Relaxed surfaces of IrSc3V4O16 (C2/m)

Miller indices refer to the conventional cell with roughly a = 8.4 Å, b = 5.7 Å, c = 12.8 Å, beta = 89.8°. A slab's termination, or an adsorbate's site, needn't be the most stable one. Unless it was free, the lattice is the bulk crystal's, which may come from another functional.

A (001) slab with H2O added as an adsorbate (2 H, 4 Ir, 65 O, 12 Sc and 16 V atoms), relaxed in r2SCAN+U with the first 30 atoms held:
99
Lattice="-3.8234 9.4382 0 -10.1832 0 0 0 0 27.6628" pbc="T T F"
O -9.017 7.171 6.136
O -3.921 7.171 6.14
O -6.903 0.839 6.387
O -1.809 0.841 6.389
Sc -9.162 9.105 6.627
Sc -4.068 9.107 6.628
O -10.972 5.642 7.706
O -5.877 5.642 7.708
V -9.552 6.526 7.666
V -4.459 6.527 7.669
V -7.667 1.526 7.797
V -2.576 1.526 7.799
O -7.683 3.198 7.806
O -2.594 3.198 7.807
O -9.304 0.795 7.865
O -4.213 0.793 7.863
O -9.795 8.173 8.279
O -4.704 8.174 8.279
O -8.441 5.803 8.663
O -3.348 5.806 8.67
O -6.832 1.103 9.165
O -1.743 1.104 9.167
Sc -12.002 4.587 9.157
Sc -6.91 4.586 9.157
O -10.308 3.444 9.6
O -5.215 3.443 9.598
Sc -5.126 0.023 9.719
Sc -0.035 0.023 9.719
O -12.343 8.297 9.786
O -7.251 8.296 9.785
O -11.519 5.933 10.949
V -9.55 3.062 11.027
V -4.46 3.06 11.027
O -7.907 3.745 10.958
O -2.816 3.744 10.952
O -6.431 5.93 10.951
V -11.552 7.71 11.12
V -6.462 7.707 11.12
O -9.541 1.278 11.211
O -4.45 1.276 11.214
O -9.885 8.383 11.213
O -4.793 8.377 11.212
O -10.457 3.684 12.28
O -5.363 3.684 12.28
O -12.393 8.28 12.449
O -7.305 8.276 12.449
Ir -7.008 4.74 12.474
Ir -1.92 4.74 12.464
O -8.618 5.876 12.722
O -3.535 5.876 12.713
Ir -8.914 9.418 12.696
Ir -3.821 9.419 12.691
O -6.728 1.048 12.883
O -1.647 1.032 12.876
O -2.566 3.436 13.938
O -11.136 5.782 13.946
O -7.641 3.452 13.968
O -6.044 5.776 13.959
V -4.377 6.447 14.042
V -9.467 6.451 14.044
V -7.631 1.666 14.14
V -2.548 1.653 14.132
O -9.277 0.983 14.198
O -4.189 0.965 14.215
O -9.497 8.228 14.214
O -4.401 8.226 14.209
Sc -12.077 4.692 15.423
O -8.694 5.869 15.389
O -3.586 5.86 15.377
Sc -6.986 4.717 15.477
O -6.885 1.261 15.566
O -1.777 1.282 15.556
Sc -5.185 0.115 16.015
Sc -0.082 0.132 15.986
O -10.355 3.624 16.002
O -5.296 3.611 15.991
O -12.536 8.372 16.482
O -7.464 8.381 16.522
O -11.25 5.97 16.881
O -6.149 5.993 16.894
O -7.91 3.938 17.334
O -2.805 3.895 17.256
O -9.499 1.538 17.355
O -4.45 1.518 17.365
V -9.53 3.204 17.369
V -4.454 3.189 17.355
O -4.9 8.507 17.419
V -11.463 7.62 17.496
V -6.334 7.638 17.495
O -10.027 8.471 17.474
Sc -11.929 5.043 18.51
Sc -6.765 5.073 18.621
O -10.33 3.9 18.807
O -5.172 3.898 18.771
O -12.023 6.969 19.024
O -6.82 7.068 19.054
H -9.158 4.524 19.765
O -8.328 4.936 20.143
H -8.545 5.833 20.422

A (001) slab with NH3 added as an adsorbate (3 H, 4 Ir, 1 N, 64 O, 12 Sc and 16 V atoms), relaxed in r2SCAN+U with the first 30 atoms held:
100
Lattice="-3.8234 9.4382 0 -10.1832 0 0 0 0 27.6628" pbc="T T F"
O -9.017 7.171 6.136
O -3.921 7.171 6.14
O -6.903 0.839 6.387
O -1.809 0.841 6.389
Sc -9.162 9.105 6.627
Sc -4.068 9.107 6.628
O -10.972 5.642 7.706
O -5.877 5.642 7.708
V -9.552 6.526 7.666
V -4.459 6.527 7.669
V -7.667 1.526 7.797
V -2.576 1.526 7.799
O -7.683 3.198 7.806
O -2.594 3.198 7.807
O -9.304 0.795 7.865
O -4.213 0.793 7.863
O -9.795 8.173 8.279
O -4.704 8.174 8.279
O -8.441 5.803 8.663
O -3.348 5.806 8.67
O -6.832 1.103 9.165
O -1.743 1.104 9.167
Sc -12.002 4.587 9.157
Sc -6.91 4.586 9.157
O -10.308 3.444 9.6
O -5.215 3.443 9.598
Sc -5.126 0.023 9.719
Sc -0.035 0.023 9.719
O -12.343 8.297 9.786
O -7.251 8.296 9.785
O -11.519 5.933 10.948
V -9.55 3.061 11.028
V -4.459 3.06 11.026
O -7.907 3.744 10.957
O -2.815 3.744 10.953
O -6.43 5.93 10.951
V -11.553 7.71 11.12
V -6.462 7.708 11.12
O -9.542 1.277 11.213
O -4.449 1.276 11.214
O -9.885 8.383 11.213
O -4.793 8.378 11.212
O -10.456 3.685 12.281
O -5.362 3.682 12.281
O -12.394 8.28 12.45
O -7.304 8.278 12.449
Ir -12.102 4.741 12.464
Ir -7.007 4.739 12.473
O -8.616 5.878 12.718
O -3.533 5.878 12.712
Ir -8.914 9.419 12.696
Ir -3.822 9.418 12.693
O -6.732 1.044 12.884
O -1.646 1.034 12.879
O -2.562 3.44 13.941
O -11.132 5.786 13.942
O -7.641 3.449 13.966
O -6.042 5.774 13.958
V -4.375 6.446 14.042
V -9.463 6.452 14.041
V -7.634 1.664 14.141
V -2.548 1.656 14.133
O -9.28 0.979 14.203
O -4.19 0.969 14.214
O -9.496 8.229 14.215
O -4.402 8.226 14.212
Sc -12.066 4.698 15.422
O -8.689 5.867 15.385
O -3.58 5.86 15.375
Sc -6.985 4.714 15.473
O -6.882 1.263 15.566
O -1.782 1.28 15.558
Sc -5.182 0.119 16.012
Sc -0.093 0.127 15.994
O -10.357 3.622 16.008
O -5.293 3.607 16.002
O -12.552 8.362 16.492
O -7.483 8.358 16.52
O -11.229 5.981 16.881
O -6.131 5.992 16.882
O -7.907 3.94 17.336
O -2.8 3.908 17.259
O -9.493 1.529 17.353
O -4.423 1.515 17.361
V -9.53 3.197 17.376
V -4.439 3.187 17.357
O -4.925 8.513 17.432
V -11.463 7.626 17.501
V -6.349 7.624 17.494
O -10.041 8.502 17.48
Sc -11.896 5.042 18.505
Sc -6.753 5.046 18.612
O -10.338 3.858 18.804
O -5.161 3.88 18.784
O -12.015 6.97 19.028
O -6.848 7.034 19.046
H -8.967 4.295 20.112
N -8.063 4.624 20.469
H -8.224 5.492 20.971
H -7.731 3.937 21.139

A (001) slab with NH3 added as an adsorbate (3 H, 4 Ir, 1 N, 64 O, 12 Sc and 16 V atoms), relaxed in r2SCAN+U with the first 30 atoms held:
100
Lattice="-3.8234 9.4382 0 -10.1832 0 0 0 0 27.6628" pbc="T T F"
O -9.017 7.171 6.136
O -3.921 7.171 6.14
O -6.903 0.839 6.387
O -1.809 0.841 6.389
Sc -9.162 9.105 6.627
Sc -4.068 9.107 6.628
O -10.972 5.642 7.706
O -5.877 5.642 7.708
V -9.552 6.526 7.666
V -4.459 6.527 7.669
V -7.667 1.526 7.797
V -2.576 1.526 7.799
O -7.683 3.198 7.806
O -2.594 3.198 7.807
O -9.304 0.795 7.865
O -4.213 0.793 7.863
O -9.795 8.173 8.279
O -4.704 8.174 8.279
O -8.441 5.803 8.663
O -3.348 5.806 8.67
O -6.832 1.103 9.165
O -1.743 1.104 9.167
Sc -12.002 4.587 9.157
Sc -6.91 4.586 9.157
O -10.308 3.444 9.6
O -5.215 3.443 9.598
Sc -5.126 0.023 9.719
Sc -0.035 0.023 9.719
O -12.343 8.297 9.786
O -7.251 8.296 9.785
O -11.519 5.933 10.948
V -9.55 3.061 11.028
V -4.459 3.06 11.027
O -7.907 3.745 10.957
O -2.816 3.744 10.952
O -6.429 5.93 10.951
V -11.553 7.711 11.121
V -6.463 7.708 11.12
O -9.543 1.277 11.213
O -4.45 1.276 11.214
O -9.886 8.383 11.213
O -4.794 8.379 11.212
O -10.456 3.685 12.28
O -5.362 3.683 12.281
O -7.305 8.278 12.449
Ir -12.102 4.742 12.463
Ir -7.006 4.739 12.473
O -12.395 8.281 12.45
O -8.614 5.879 12.718
O -3.532 5.879 12.712
Ir -8.915 9.419 12.697
Ir -3.823 9.419 12.694
O -6.732 1.044 12.885
O -1.647 1.033 12.88
O -2.563 3.44 13.939
O -11.131 5.786 13.941
O -7.64 3.45 13.965
O -6.04 5.775 13.959
V -4.374 6.448 14.043
V -9.462 6.453 14.042
V -7.635 1.665 14.141
V -2.549 1.657 14.134
O -9.281 0.981 14.204
O -4.191 0.97 14.214
O -9.495 8.229 14.216
O -4.403 8.227 14.214
Sc -12.064 4.697 15.421
O -8.687 5.866 15.384
O -3.578 5.86 15.375
Sc -6.982 4.714 15.474
O -6.884 1.265 15.567
O -1.785 1.283 15.56
Sc -5.184 0.117 16.01
Sc -0.094 0.133 15.997
O -10.352 3.623 16.006
O -5.288 3.609 16
O -12.559 8.362 16.488
O -7.488 8.357 16.529
O -11.23 5.984 16.877
O -6.133 5.992 16.883
O -7.9 3.935 17.331
O -2.794 3.904 17.256
O -9.495 1.532 17.362
O -4.426 1.515 17.36
V -9.526 3.2 17.374
V -4.435 3.186 17.354
O -4.929 8.516 17.434
V -11.47 7.628 17.498
V -6.349 7.623 17.5
O -10.048 8.505 17.475
Sc -11.896 5.044 18.503
Sc -6.748 5.04 18.614
O -10.327 3.873 18.801
O -5.152 3.883 18.782
O -12.027 6.972 19.024
O -6.843 7.024 19.051
H -8.955 4.268 20.121
N -8.031 4.538 20.478
H -7.701 3.782 21.069
H -8.148 5.358 21.065

A (001) slab (4 Ir, 64 O, 12 Sc and 16 V atoms), relaxed in r2SCAN+U with the first 30 atoms held:
96
Lattice="-3.8234 9.4382 0 -10.1832 0 0 0 0 27.6628" pbc="T T F"
O -9.017 7.171 6.136
O -3.921 7.171 6.14
O -6.903 0.839 6.387
O -1.809 0.841 6.389
Sc -9.162 9.105 6.627
Sc -4.068 9.107 6.628
O -10.972 5.642 7.706
O -5.877 5.642 7.708
V -9.552 6.526 7.666
V -4.459 6.527 7.669
V -7.667 1.526 7.797
V -2.576 1.526 7.799
O -7.683 3.198 7.806
O -2.594 3.198 7.807
O -9.304 0.795 7.865
O -4.213 0.793 7.863
O -9.795 8.173 8.279
O -4.704 8.174 8.279
O -8.441 5.803 8.663
O -3.348 5.806 8.67
O -6.832 1.103 9.165
O -1.743 1.104 9.167
Sc -12.002 4.587 9.157
Sc -6.91 4.586 9.157
O -10.308 3.444 9.6
O -5.215 3.443 9.598
Sc -5.126 0.023 9.719
Sc -0.035 0.023 9.719
O -12.343 8.297 9.786
O -7.251 8.296 9.785
O -11.519 5.932 10.95
O -6.428 5.932 10.949
V -9.55 3.06 11.027
V -4.459 3.06 11.026
O -7.907 3.745 10.955
O -2.815 3.745 10.955
V -11.554 7.709 11.121
V -6.463 7.709 11.12
O -9.543 1.276 11.214
O -4.451 1.277 11.213
O -9.886 8.381 11.211
O -4.794 8.38 11.212
O -10.454 3.683 12.281
O -5.363 3.684 12.28
O -12.396 8.279 12.449
O -7.305 8.279 12.449
Ir -12.099 4.74 12.468
Ir -7.008 4.741 12.468
O -8.619 5.879 12.713
O -3.527 5.879 12.713
Ir -8.916 9.418 12.695
Ir -3.824 9.418 12.695
O -6.738 1.037 12.882
O -1.646 1.036 12.882
O -2.558 3.443 13.949
O -7.648 3.444 13.95
O -11.13 5.778 13.951
O -6.038 5.778 13.951
V -9.462 6.45 14.042
V -4.37 6.449 14.042
V -7.642 1.66 14.135
V -2.55 1.659 14.135
O -9.285 0.975 14.208
O -4.194 0.975 14.209
O -9.496 8.227 14.214
O -4.405 8.227 14.214
Sc -12.066 4.697 15.443
Sc -6.974 4.699 15.444
O -8.673 5.863 15.377
O -3.582 5.862 15.377
O -6.883 1.276 15.562
O -1.793 1.276 15.562
Sc -5.19 0.131 16.007
Sc -0.099 0.132 16.007
O -10.359 3.618 15.997
O -5.268 3.618 15.997
O -12.575 8.353 16.496
O -7.483 8.354 16.5
O -11.221 5.984 16.884
O -6.128 5.986 16.885
O -7.888 3.927 17.3
O -2.796 3.925 17.298
O -9.505 1.523 17.354
O -4.414 1.522 17.355
V -9.524 3.194 17.364
V -4.432 3.193 17.365
V -11.465 7.63 17.497
V -6.372 7.632 17.499
O -10.044 8.513 17.455
O -4.952 8.517 17.457
Sc -11.853 5.05 18.535
Sc -6.761 5.051 18.536
O -10.29 3.878 18.774
O -5.197 3.881 18.775
O -12.001 6.985 19.025
O -6.908 6.985 19.027
